Relaxed structures from a DFT study of Zr at the Σ5 (310)[001] symmetric tilt grain boundary in bcc Mo

They can include metastable forms and reference structures, such as a clean host or a free molecule. Learned potentials proposed many of the starting structures, and made any amorphous part.

A periodic cell (Mo129Zr), relaxed in r2SCAN with the first 15 atoms held:
130
Lattice="7.8769 4.9818 0 -7.8769 4.9818 0 0 0 26.3914" pbc="T T T"
Mo -4.726 4.444 0
Mo -1.575 4.444 0
Mo 1.575 4.444 0
Mo 4.726 4.444 0
Mo 0 9.426 0
Mo -1.998 1.502 1.194
Mo 1.153 1.502 1.194
Mo -3.573 6.484 1.194
Mo -0.422 6.484 1.194
Mo 2.728 6.484 1.194
Mo -1.153 1.502 25.198
Mo 1.998 1.502 25.198
Mo -2.728 6.484 25.198
Mo 0.422 6.484 25.198
Mo 3.573 6.484 25.198
Mo -3.468 3.498 2.109
Mo -0.317 3.497 2.107
Mo 2.833 3.498 2.108
Mo -1.893 8.479 2.107
Mo 1.258 8.479 2.108
Mo -0.336 0.486 3.104
Mo -5.063 5.469 3.105
Mo -1.912 5.469 3.103
Mo 1.239 5.468 3.104
Mo 4.389 5.469 3.106
Mo -1.903 2.497 4.109
Mo 1.247 2.496 4.108
Mo -3.479 7.479 4.109
Mo -0.327 7.479 4.11
Mo 2.824 7.479 4.107
Mo -6.629 4.482 5.091
Mo -3.48 4.481 5.092
Mo -0.328 4.48 5.087
Mo 2.824 4.483 5.091
Mo 5.974 4.482 5.091
Mo -0.328 1.489 6.08
Mo -5.055 6.473 6.084
Mo -1.905 6.471 6.079
Mo 1.246 6.473 6.082
Mo 4.396 6.471 6.085
Mo -5.053 3.49 7.085
Mo -1.903 3.489 7.087
Mo 1.247 3.488 7.088
Mo 4.398 3.489 7.09
Mo -0.329 8.472 7.09
Mo -6.627 5.478 8.088
Mo -3.475 5.476 8.076
Mo -0.327 5.473 8.063
Mo 2.827 5.481 8.086
Mo 5.977 5.486 8.083
Mo -1.907 7.472 9.049
Mo -3.479 2.489 9.067
Mo -0.324 2.483 9.056
Mo 2.828 2.48 9.073
Mo 1.247 7.463 9.066
Mo -5.063 4.482 10.075
Mo -1.908 4.492 10.067
Mo 1.254 4.485 10.067
Mo 4.396 4.51 10.068
Mo -0.334 9.487 10.07
Mo -3.483 6.482 11.033
Mo -0.288 6.476 10.979
Mo -1.896 1.488 11.079
Mo 1.253 1.478 11.075
Mo 2.844 6.468 11.082
Mo -0.354 3.428 11.959
Mo -3.568 3.481 12.005
Mo 2.75 3.489 11.996
Mo 1.136 8.434 12.009
Mo -1.988 8.488 11.979
Mo 0.006 0.53 13.198
Mo -4.76 5.514 13.178
Mo 1.612 5.513 13.213
Mo 4.724 5.513 13.193
Zr -1.574 5.608 13.195
Mo -2.795 3.427 14.434
Mo 3.59 3.45 14.385
Mo 0.418 3.478 14.389
Mo -1.161 8.485 14.416
Mo 1.978 8.469 14.398
Mo -1.253 1.489 15.313
Mo 1.885 1.487 15.311
Mo 3.475 6.46 15.318
Mo -2.86 6.477 15.413
Mo 0.335 6.482 15.358
Mo -4.405 4.487 16.325
Mo -1.244 4.494 16.326
Mo 1.911 4.484 16.317
Mo 5.058 4.507 16.322
Mo 0.328 9.493 16.324
Mo -2.826 2.484 17.336
Mo 0.329 2.49 17.326
Mo 3.479 2.482 17.326
Mo -1.243 7.474 17.343
Mo 1.899 7.463 17.319
Mo -5.976 5.482 18.308
Mo -2.822 5.474 18.331
Mo 0.326 5.479 18.318
Mo 3.478 5.479 18.307
Mo 6.628 5.487 18.311
Mo -4.399 3.489 19.304
Mo -1.249 3.49 19.304
Mo 1.9 3.491 19.307
Mo 5.053 3.491 19.302
Mo 0.327 8.472 19.302
Mo 0.328 1.49 20.308
Mo -4.399 6.474 20.31
Mo -1.248 6.472 20.313
Mo 1.901 6.474 20.309
Mo 5.052 6.471 20.311
Mo -5.973 4.483 21.301
Mo -2.821 4.479 21.305
Mo 0.331 4.481 21.3
Mo 3.481 4.482 21.301
Mo 6.631 4.482 21.301
Mo -1.246 2.497 22.283
Mo 1.904 2.496 22.286
Mo -2.822 7.479 22.283
Mo 0.329 7.479 22.283
Mo 3.48 7.478 22.284
Mo 0.337 0.487 23.286
Mo -4.391 5.469 23.288
Mo -1.24 5.469 23.289
Mo 1.911 5.469 23.287
Mo 5.061 5.468 23.288
Mo -2.834 3.497 24.287
Mo 0.317 3.497 24.285
Mo 3.468 3.497 24.286
Mo -1.258 8.48 24.287
Mo 1.893 8.479 24.286

A periodic cell (Mo129Zr), relaxed in r2SCAN with the first 15 atoms held:
130
Lattice="7.8769 4.9818 0 -7.8769 4.9818 0 0 0 26.3914" pbc="T T T"
Mo -4.726 4.444 0
Mo -1.575 4.444 0
Mo 1.575 4.444 0
Mo 4.726 4.444 0
Mo 0 9.426 0
Mo -1.998 1.502 1.194
Mo 1.153 1.502 1.194
Mo -3.573 6.484 1.194
Mo -0.422 6.484 1.194
Mo 2.728 6.484 1.194
Mo -1.153 1.502 25.198
Mo 1.998 1.502 25.198
Mo -2.728 6.484 25.198
Mo 0.422 6.484 25.198
Mo 3.573 6.484 25.198
Mo -3.473 3.491 2.107
Mo -0.321 3.492 2.108
Mo 2.829 3.493 2.108
Mo -1.897 8.474 2.108
Mo 1.254 8.474 2.11
Mo -0.341 0.478 3.105
Mo -5.068 5.46 3.101
Mo -1.917 5.46 3.104
Mo 1.234 5.459 3.102
Mo 4.385 5.459 3.106
Mo -1.91 2.483 4.11
Mo 1.241 2.485 4.11
Mo -3.486 7.466 4.111
Mo -0.335 7.465 4.11
Mo 2.817 7.466 4.111
Mo -6.638 4.468 5.096
Mo -3.487 4.464 5.087
Mo -0.334 4.466 5.092
Mo 2.817 4.467 5.096
Mo 5.967 4.465 5.092
Mo -0.339 1.469 6.087
Mo -5.063 6.452 6.08
Mo -1.913 6.452 6.083
Mo 1.236 6.452 6.079
Mo 4.389 6.452 6.087
Mo -5.066 3.465 7.096
Mo -1.914 3.466 7.09
Mo 1.238 3.466 7.095
Mo 4.389 3.466 7.086
Mo -0.34 8.447 7.084
Mo -6.646 5.45 8.09
Mo -3.488 5.453 8.061
Mo -0.331 5.457 8.077
Mo 2.821 5.455 8.093
Mo 5.966 5.453 8.083
Mo -3.486 2.464 9.07
Mo -0.341 2.463 9.068
Mo 2.804 2.459 9.057
Mo -1.911 7.441 9.07
Mo 1.241 7.431 9.063
Mo -5.056 4.47 10.071
Mo -1.914 4.452 10.067
Mo 1.221 4.466 10.078
Mo 4.353 4.468 10.056
Mo -0.329 9.449 10.051
Mo -3.517 6.37 11.002
Mo -0.295 6.397 11.049
Mo -1.899 1.446 11.067
Mo 1.242 1.453 11.067
Mo 2.835 6.443 11.08
Mo -0.435 3.43 12.007
Mo -3.565 3.466 12.009
Mo 2.671 3.456 12.023
Mo 1.171 8.447 11.995
Zr -2.053 8.347 12.118
Mo 0.025 0.54 13.196
Mo -4.69 5.545 13.197
Mo -1.525 5.47 13.211
Mo 1.59 5.525 13.206
Mo 4.707 5.62 13.27
Mo -2.735 3.506 14.413
Mo 0.412 3.496 14.41
Mo 3.554 3.536 14.415
Mo 2.009 8.491 14.393
Mo -1.122 8.524 14.515
Mo -1.247 1.528 15.328
Mo 1.905 1.516 15.313
Mo -2.817 6.505 15.297
Mo 0.338 6.493 15.324
Mo 3.479 6.505 15.335
Mo -4.385 4.531 16.318
Mo -1.233 4.528 16.322
Mo 1.912 4.523 16.323
Mo 5.06 4.528 16.34
Mo 0.349 9.51 16.33
Mo -2.811 2.517 17.334
Mo 0.34 2.511 17.327
Mo 3.491 2.512 17.324
Mo -1.24 7.488 17.344
Mo 1.911 7.496 17.331
Mo -5.96 5.51 18.314
Mo -2.812 5.51 18.306
Mo 0.336 5.505 18.313
Mo 3.486 5.505 18.315
Mo 6.638 5.508 18.317
Mo -4.391 3.512 19.303
Mo -1.24 3.512 19.303
Mo 1.91 3.512 19.302
Mo 5.061 3.511 19.306
Mo 0.336 8.494 19.302
Mo 0.332 1.509 20.311
Mo -4.395 6.49 20.308
Mo -1.243 6.489 20.313
Mo 1.91 6.491 20.31
Mo 5.059 6.491 20.312
Mo -5.966 4.496 21.301
Mo -2.816 4.498 21.299
Mo 0.334 4.497 21.3
Mo 3.485 4.496 21.302
Mo 6.637 4.496 21.302
Mo -1.242 2.51 22.284
Mo 1.909 2.509 22.282
Mo -2.817 7.491 22.284
Mo 0.334 7.491 22.284
Mo 3.484 7.491 22.283
Mo 0.339 0.496 23.287
Mo -4.388 5.478 23.285
Mo -1.237 5.478 23.287
Mo 1.914 5.478 23.286
Mo 5.065 5.478 23.288
Mo -2.833 3.503 24.285
Mo 0.318 3.502 24.286
Mo 3.469 3.502 24.286
Mo -1.258 8.485 24.286
Mo 1.893 8.485 24.286

A periodic cell (Mo129Zr), relaxed in r2SCAN with the first 15 atoms held:
130
Lattice="7.8769 4.9818 0 -7.8769 4.9818 0 0 0 26.3914" pbc="T T T"
Mo -4.726 4.444 0
Mo -1.575 4.444 0
Mo 1.575 4.444 0
Mo 4.726 4.444 0
Mo 0 9.426 0
Mo -1.998 1.502 1.194
Mo 1.153 1.502 1.194
Mo -3.573 6.484 1.194
Mo -0.422 6.484 1.194
Mo 2.728 6.484 1.194
Mo -1.153 1.502 25.198
Mo 1.998 1.502 25.198
Mo -2.728 6.484 25.198
Mo 0.422 6.484 25.198
Mo 3.573 6.484 25.198
Mo -3.468 3.501 2.11
Mo -0.318 3.501 2.108
Mo 2.833 3.5 2.111
Mo -1.893 8.482 2.111
Mo 1.258 8.482 2.106
Mo -0.337 0.493 3.107
Mo -5.063 5.473 3.107
Mo -1.912 5.473 3.108
Mo 1.239 5.474 3.107
Mo 4.389 5.473 3.106
Mo -1.901 2.504 4.11
Mo 1.25 2.504 4.114
Mo -3.478 7.486 4.111
Mo -0.329 7.486 4.114
Mo 2.823 7.486 4.11
Mo -6.626 4.49 5.092
Mo -3.477 4.491 5.094
Mo -0.328 4.49 5.092
Mo 2.825 4.489 5.096
Mo 5.975 4.49 5.096
Mo -0.327 1.5 6.09
Mo -5.052 6.481 6.082
Mo -1.903 6.482 6.084
Mo 1.248 6.482 6.09
Mo 4.398 6.482 6.083
Mo -5.055 3.502 7.088
Mo -1.901 3.503 7.084
Mo 1.253 3.5 7.1
Mo 4.399 3.502 7.093
Mo -0.33 8.482 7.098
Mo -6.625 5.493 8.086
Mo -3.472 5.498 8.095
Mo -0.319 5.493 8.085
Mo 2.829 5.5 8.084
Mo 5.977 5.502 8.083
Mo -3.476 2.498 9.063
Mo -0.337 2.506 9.069
Mo 2.807 2.514 9.055
Mo -1.878 7.494 9.057
Mo 1.259 7.485 9.07
Mo -5.071 4.486 10.065
Mo -1.887 4.479 10.06
Mo 1.246 4.511 10.078
Mo 4.402 4.515 10.081
Mo -0.321 9.498 10.071
Mo -1.895 1.504 11.063
Mo 1.245 1.496 11.085
Mo -0.298 6.479 11.092
Mo 2.839 6.473 11.068
Zr -3.457 6.491 11.188
Mo -3.564 3.446 12.008
Mo -0.423 3.474 12.001
Mo 2.687 3.549 12.019
Mo 1.183 8.46 11.998
Mo -1.909 8.568 12.011
Mo -0.032 0.524 13.184
Mo -1.514 5.458 13.244
Mo 1.596 5.548 13.216
Mo 4.725 5.544 13.213
Mo -4.793 5.418 13.274
Mo -2.731 3.443 14.402
Mo 0.422 3.46 14.392
Mo 3.574 3.457 14.374
Mo -1.144 8.428 14.406
Mo 1.985 8.421 14.417
Mo -1.262 1.459 15.326
Mo 1.88 1.457 15.321
Mo -2.841 6.437 15.295
Mo 0.311 6.436 15.338
Mo 3.464 6.439 15.332
Mo -4.393 4.472 16.326
Mo -1.246 4.472 16.319
Mo 1.906 4.468 16.313
Mo 5.056 4.469 16.31
Mo 0.326 9.454 16.326
Mo -2.827 2.464 17.326
Mo 0.324 2.468 17.322
Mo 3.475 2.466 17.312
Mo -1.258 7.446 17.324
Mo 1.896 7.445 17.332
Mo -5.977 5.465 18.307
Mo -2.825 5.466 18.302
Mo 0.325 5.463 18.311
Mo 3.477 5.461 18.308
Mo 6.626 5.463 18.309
Mo -4.401 3.475 19.301
Mo -1.251 3.475 19.298
Mo 1.901 3.474 19.296
Mo 5.051 3.475 19.296
Mo 0.324 8.456 19.3
Mo 0.326 1.477 20.306
Mo -4.4 6.459 20.303
Mo -1.25 6.459 20.306
Mo 1.901 6.458 20.308
Mo 5.052 6.459 20.307
Mo -5.974 4.471 21.299
Mo -2.823 4.471 21.297
Mo 0.329 4.469 21.298
Mo 3.48 4.47 21.298
Mo 6.63 4.47 21.298
Mo -1.246 2.488 22.28
Mo 1.904 2.488 22.279
Mo -2.823 7.47 22.28
Mo 0.328 7.469 22.28
Mo 3.479 7.47 22.28
Mo 0.335 0.48 23.285
Mo -4.391 5.463 23.285
Mo -1.24 5.463 23.286
Mo 1.911 5.463 23.286
Mo 5.061 5.463 23.286
Mo -2.833 3.494 24.284
Mo 0.318 3.493 24.284
Mo 3.469 3.494 24.284
Mo -1.258 8.476 24.284
Mo 1.893 8.476 24.285

A periodic cell (Mo129Zr), relaxed in r2SCAN with the first 15 atoms held:
130
Lattice="7.8769 4.9818 0 -7.8769 4.9818 0 0 0 26.3914" pbc="T T T"
Mo -4.726 4.444 0
Mo -1.575 4.444 0
Mo 1.575 4.444 0
Mo 4.726 4.444 0
Mo 0 9.426 0
Mo -1.998 1.502 1.194
Mo 1.153 1.502 1.194
Mo -3.573 6.484 1.194
Mo -0.422 6.484 1.194
Mo 2.728 6.484 1.194
Mo -1.153 1.502 25.198
Mo 1.998 1.502 25.198
Mo -2.728 6.484 25.198
Mo 0.422 6.484 25.198
Mo 3.573 6.484 25.198
Mo -3.47 3.499 2.111
Mo -0.32 3.497 2.11
Mo 2.83 3.499 2.111
Mo -1.895 8.48 2.11
Mo 1.256 8.48 2.111
Mo -0.339 0.488 3.107
Mo -5.066 5.472 3.11
Mo -1.916 5.469 3.106
Mo 1.237 5.469 3.107
Mo 4.389 5.471 3.11
Mo -1.907 2.497 4.115
Mo 1.243 2.498 4.115
Mo -3.481 7.48 4.111
Mo -0.332 7.48 4.107
Mo 2.817 7.48 4.11
Mo -6.635 4.482 5.091
Mo -3.484 4.482 5.1
Mo -0.332 4.484 5.095
Mo 2.82 4.483 5.101
Mo 5.97 4.481 5.092
Mo -0.334 1.494 6.085
Mo -5.063 6.472 6.095
Mo -1.911 6.473 6.081
Mo 1.243 6.473 6.082
Mo 4.395 6.47 6.095
Mo -5.056 3.486 7.093
Mo -1.909 3.501 7.097
Mo 1.239 3.502 7.097
Mo 4.387 3.488 7.096
Mo -0.335 8.468 7.083
Mo -6.606 5.5 8.063
Mo -3.471 5.487 8.093
Mo -0.332 5.482 8.087
Mo 2.809 5.486 8.098
Mo 5.941 5.502 8.065
Mo -3.482 2.491 9.079
Mo -0.337 2.499 9.077
Mo 2.808 2.492 9.081
Mo -1.936 7.435 9.061
Mo 1.267 7.439 9.063
Mo -5.05 4.489 10.086
Mo -1.91 4.492 10.085
Mo 1.231 4.493 10.086
Mo 4.372 4.489 10.095
Zr -0.337 9.481 10.103
Mo -1.932 1.524 11.123
Mo 1.28 1.512 11.118
Mo -3.475 6.446 11.08
Mo -0.33 6.451 11.09
Mo 2.818 6.457 11.091
Mo -3.564 3.477 12.004
Mo -0.417 3.485 12.011
Mo 2.713 3.469 12.015
Mo -2.073 8.415 12.067
Mo 1.176 8.424 12.059
Mo -0.001 0.529 13.212
Mo -4.712 5.515 13.214
Mo -1.566 5.506 13.207
Mo 1.575 5.508 13.211
Mo 4.707 5.51 13.214
Mo -2.726 3.468 14.4
Mo 0.426 3.466 14.401
Mo 3.573 3.471 14.405
Mo -1.156 8.459 14.412
Mo 2 8.45 14.408
Mo -1.259 1.478 15.319
Mo 1.897 1.474 15.318
Mo -2.829 6.459 15.317
Mo 0.32 6.456 15.321
Mo 3.47 6.455 15.325
Mo -4.383 4.488 16.319
Mo -1.238 4.487 16.315
Mo 1.912 4.487 16.318
Mo 5.064 4.489 16.322
Mo 0.341 9.47 16.318
Mo -2.819 2.479 17.323
Mo 0.332 2.479 17.323
Mo 3.482 2.479 17.323
Mo -1.244 7.46 17.323
Mo 1.907 7.461 17.325
Mo -5.967 5.477 18.307
Mo -2.818 5.476 18.305
Mo 0.332 5.476 18.307
Mo 3.483 5.477 18.309
Mo 6.634 5.477 18.308
Mo -4.395 3.486 19.298
Mo -1.244 3.486 19.297
Mo 1.907 3.486 19.299
Mo 5.057 3.486 19.298
Mo 0.331 8.468 19.297
Mo 0.332 1.487 20.306
Mo -4.395 6.469 20.305
Mo -1.244 6.469 20.306
Mo 1.907 6.468 20.306
Mo 5.058 6.469 20.306
Mo -5.968 4.478 21.297
Mo -2.817 4.479 21.297
Mo 0.333 4.479 21.298
Mo 3.484 4.479 21.298
Mo 6.635 4.479 21.298
Mo -1.243 2.495 22.28
Mo 1.907 2.494 22.28
Mo -2.819 7.477 22.28
Mo 0.332 7.477 22.28
Mo 3.483 7.477 22.28
Mo 0.338 0.486 23.285
Mo -4.388 5.468 23.285
Mo -1.238 5.468 23.285
Mo 1.913 5.468 23.285
Mo 5.064 5.468 23.285
Mo -2.832 3.497 24.284
Mo 0.319 3.497 24.284
Mo 3.47 3.497 24.284
Mo -1.257 8.479 24.284
Mo 1.894 8.479 24.284

A slab (Mo129Zr), relaxed in r2SCAN with the first 15 atoms held:
130
Lattice="7.8769 4.9818 0 -7.8769 4.9818 0 0 0 37.72" pbc="T T F"
Mo -1.161 1.522 17.173
Mo 1.989 1.522 17.173
Mo -2.737 6.504 17.173
Mo 0.414 6.504 17.173
Mo 3.565 6.504 17.173
Mo -4.721 4.457 18.357
Mo -1.57 4.457 18.357
Mo 1.581 4.457 18.357
Mo 4.732 4.457 18.357
Mo 0.005 9.439 18.357
Mo -1.973 1.498 19.564
Mo 1.178 1.498 19.564
Mo -3.548 6.48 19.564
Mo -0.397 6.48 19.564
Mo 2.754 6.48 19.564
Mo -2.826 3.409 6.492
Mo 0.325 3.409 6.492
Mo 3.476 3.409 6.493
Mo -1.25 8.391 6.492
Mo 1.9 8.391 6.492
Mo -1.254 1.573 7.281
Mo 1.897 1.573 7.281
Mo -2.829 6.555 7.282
Mo 0.322 6.555 7.281
Mo 3.472 6.555 7.281
Mo -4.405 4.507 8.245
Mo -1.255 4.507 8.245
Mo 1.896 4.507 8.245
Mo 5.047 4.507 8.245
Mo 0.321 9.489 8.245
Mo -2.827 2.5 9.289
Mo 0.324 2.5 9.289
Mo 3.475 2.5 9.289
Mo -1.252 7.482 9.289
Mo 1.899 7.482 9.289
Mo -5.979 5.489 10.256
Mo -2.828 5.488 10.256
Mo 0.323 5.488 10.256
Mo 3.473 5.488 10.256
Mo 6.624 5.488 10.256
Mo -4.401 3.506 11.27
Mo -1.25 3.507 11.27
Mo 1.901 3.507 11.27
Mo 5.051 3.506 11.27
Mo 0.325 8.488 11.27
Mo 0.319 1.516 12.264
Mo -4.407 6.498 12.264
Mo -1.256 6.498 12.264
Mo 1.894 6.498 12.265
Mo 5.045 6.498 12.264
Mo -5.983 4.507 13.257
Mo -2.832 4.507 13.257
Mo 0.319 4.507 13.257
Mo 3.47 4.507 13.257
Mo 6.621 4.507 13.257
Mo -1.253 2.521 14.249
Mo 1.897 2.521 14.249
Mo -2.829 7.502 14.249
Mo 0.322 7.502 14.248
Mo 3.473 7.502 14.249
Mo 0.327 0.511 15.246
Mo -4.399 5.493 15.246
Mo -1.248 5.494 15.247
Mo 1.902 5.493 15.247
Mo 5.053 5.493 15.247
Mo -2.841 3.52 16.25
Mo 0.309 3.52 16.248
Mo 3.46 3.52 16.248
Mo -1.266 8.502 16.249
Mo 1.885 8.502 16.249
Mo -3.455 3.494 20.471
Mo -0.304 3.493 20.47
Mo 2.846 3.494 20.468
Mo -1.88 8.476 20.466
Mo 1.271 8.476 20.468
Mo -0.318 0.481 21.474
Mo -5.044 5.464 21.475
Mo -1.893 5.463 21.474
Mo 1.258 5.463 21.475
Mo 4.408 5.463 21.474
Mo -1.886 2.495 22.487
Mo 1.263 2.494 22.481
Mo -3.462 7.476 22.487
Mo -0.31 7.476 22.487
Mo 2.842 7.476 22.482
Mo -6.608 4.48 23.463
Mo -3.456 4.48 23.464
Mo -0.308 4.48 23.463
Mo 2.844 4.48 23.462
Mo 5.995 4.48 23.461
Mo -0.306 1.489 24.457
Mo -5.029 6.471 24.464
Mo -1.882 6.473 24.458
Mo 1.266 6.471 24.463
Mo 4.419 6.471 24.458
Mo -5.035 3.485 25.457
Mo -1.887 3.493 25.475
Mo 1.259 3.486 25.457
Mo 4.413 3.488 25.465
Mo -0.313 8.469 25.465
Mo -3.458 5.471 26.449
Mo -0.315 5.471 26.449
Mo -6.612 5.474 26.459
Mo 2.839 5.474 26.458
Mo 5.99 5.478 26.452
Mo -3.458 2.478 27.454
Mo -0.305 2.478 27.454
Mo 2.849 2.468 27.463
Mo -1.882 7.457 27.454
Mo 1.264 7.451 27.462
Mo -5.029 4.457 28.423
Mo 1.268 4.458 28.424
Mo 4.417 4.486 28.427
Mo -0.301 9.467 28.427
Mo -1.881 4.491 28.496
Mo -3.47 6.491 29.449
Mo -0.292 6.491 29.449
Mo -1.88 1.506 29.485
Mo 1.254 1.501 29.476
Mo 2.861 6.483 29.475
Mo -3.486 3.501 30.417
Mo -0.283 3.503 30.417
Mo 2.858 3.534 30.448
Mo -1.885 8.529 30.412
Mo 1.251 8.516 30.448
Mo -0.306 0.393 31.237
Mo -5.034 5.345 31.212
Mo 1.275 5.347 31.212
Mo 4.422 5.376 31.237
Zr -1.879 5.552 31.542

A slab (Mo129Zr), relaxed in r2SCAN with the first 15 atoms held:
130
Lattice="7.8769 4.9818 0 -7.8769 4.9818 0 0 0 37.72" pbc="T T F"
Mo -1.161 1.522 17.173
Mo 1.989 1.522 17.173
Mo -2.737 6.504 17.173
Mo 0.414 6.504 17.173
Mo 3.565 6.504 17.173
Mo -4.721 4.457 18.357
Mo -1.57 4.457 18.357
Mo 1.581 4.457 18.357
Mo 4.732 4.457 18.357
Mo 0.005 9.439 18.357
Mo -1.973 1.498 19.564
Mo 1.178 1.498 19.564
Mo -3.548 6.48 19.564
Mo -0.397 6.48 19.564
Mo 2.754 6.48 19.564
Mo -2.824 3.407 6.493
Mo 0.327 3.407 6.493
Mo 3.477 3.407 6.493
Mo -1.249 8.389 6.493
Mo 1.902 8.389 6.493
Mo -1.252 1.571 7.282
Mo 1.899 1.571 7.282
Mo -2.828 6.553 7.282
Mo 0.323 6.553 7.282
Mo 3.474 6.553 7.282
Mo -4.404 4.505 8.246
Mo -1.253 4.505 8.246
Mo 1.897 4.505 8.246
Mo 5.048 4.505 8.246
Mo 0.322 9.487 8.246
Mo -2.826 2.498 9.29
Mo 0.325 2.498 9.29
Mo 3.476 2.498 9.29
Mo -1.25 7.48 9.29
Mo 1.901 7.48 9.29
Mo -5.978 5.487 10.257
Mo -2.827 5.487 10.257
Mo 0.324 5.487 10.256
Mo 3.475 5.487 10.257
Mo 6.625 5.487 10.256
Mo -4.4 3.505 11.27
Mo -1.249 3.505 11.27
Mo 1.902 3.505 11.27
Mo 5.053 3.505 11.27
Mo 0.326 8.487 11.27
Mo 0.32 1.515 12.265
Mo -4.406 6.497 12.265
Mo -1.255 6.497 12.265
Mo 1.895 6.497 12.265
Mo 5.046 6.497 12.265
Mo -5.982 4.506 13.257
Mo -2.831 4.505 13.257
Mo 0.32 4.505 13.257
Mo 3.47 4.506 13.257
Mo 6.621 4.505 13.257
Mo -1.253 2.519 14.249
Mo 1.898 2.519 14.249
Mo -2.828 7.501 14.249
Mo 0.322 7.501 14.248
Mo 3.473 7.501 14.248
Mo 0.328 0.51 15.247
Mo -4.398 5.492 15.247
Mo -1.248 5.493 15.247
Mo 1.903 5.492 15.247
Mo 5.054 5.492 15.247
Mo -2.84 3.519 16.249
Mo 0.31 3.52 16.249
Mo 3.461 3.52 16.249
Mo -1.265 8.502 16.249
Mo 1.886 8.501 16.249
Mo -3.456 3.493 20.469
Mo -0.305 3.493 20.469
Mo 2.846 3.494 20.469
Mo -1.881 8.476 20.465
Mo 1.27 8.476 20.47
Mo -0.319 0.48 21.477
Mo -5.046 5.462 21.469
Mo -1.894 5.464 21.474
Mo 1.256 5.463 21.469
Mo 4.407 5.462 21.477
Mo -1.888 2.493 22.483
Mo 1.264 2.495 22.483
Mo -3.462 7.475 22.487
Mo -0.312 7.474 22.487
Mo 2.838 7.476 22.483
Mo -6.61 4.482 23.465
Mo -3.458 4.477 23.461
Mo -0.308 4.477 23.462
Mo 2.844 4.481 23.464
Mo 5.994 4.479 23.459
Mo -0.311 1.487 24.464
Mo -5.032 6.469 24.451
Mo -1.884 6.473 24.465
Mo 1.263 6.47 24.451
Mo 4.42 6.469 24.465
Mo -5.043 3.485 25.46
Mo -1.891 3.486 25.457
Mo 1.26 3.485 25.461
Mo 4.413 3.485 25.467
Mo -0.318 8.467 25.467
Mo -3.465 5.476 26.446
Mo -0.314 5.477 26.446
Mo -6.623 5.473 26.458
Mo 2.845 5.472 26.458
Mo 5.988 5.469 26.455
Mo 2.849 2.476 27.44
Mo 1.259 7.458 27.441
Mo -3.459 2.479 27.459
Mo -0.31 2.479 27.459
Mo -1.884 7.476 27.494
Mo -5.031 4.471 28.425
Mo -1.884 4.463 28.424
Mo 1.262 4.47 28.426
Mo 4.406 4.477 28.447
Mo -0.298 9.458 28.447
Mo -3.479 6.449 29.45
Mo -1.885 1.451 29.492
Mo 1.274 1.51 29.456
Mo -0.29 6.449 29.452
Mo 2.833 6.492 29.456
Mo 2.828 3.57 30.411
Mo 1.273 8.552 30.413
Mo -3.469 3.53 30.453
Mo -0.306 3.529 30.455
Zr -1.887 8.436 30.733
Mo -0.144 0.588 31.249
Mo -4.972 5.395 31.234
Mo 1.206 5.392 31.235
Mo 4.252 5.576 31.248
Mo -1.883 5.253 31.259
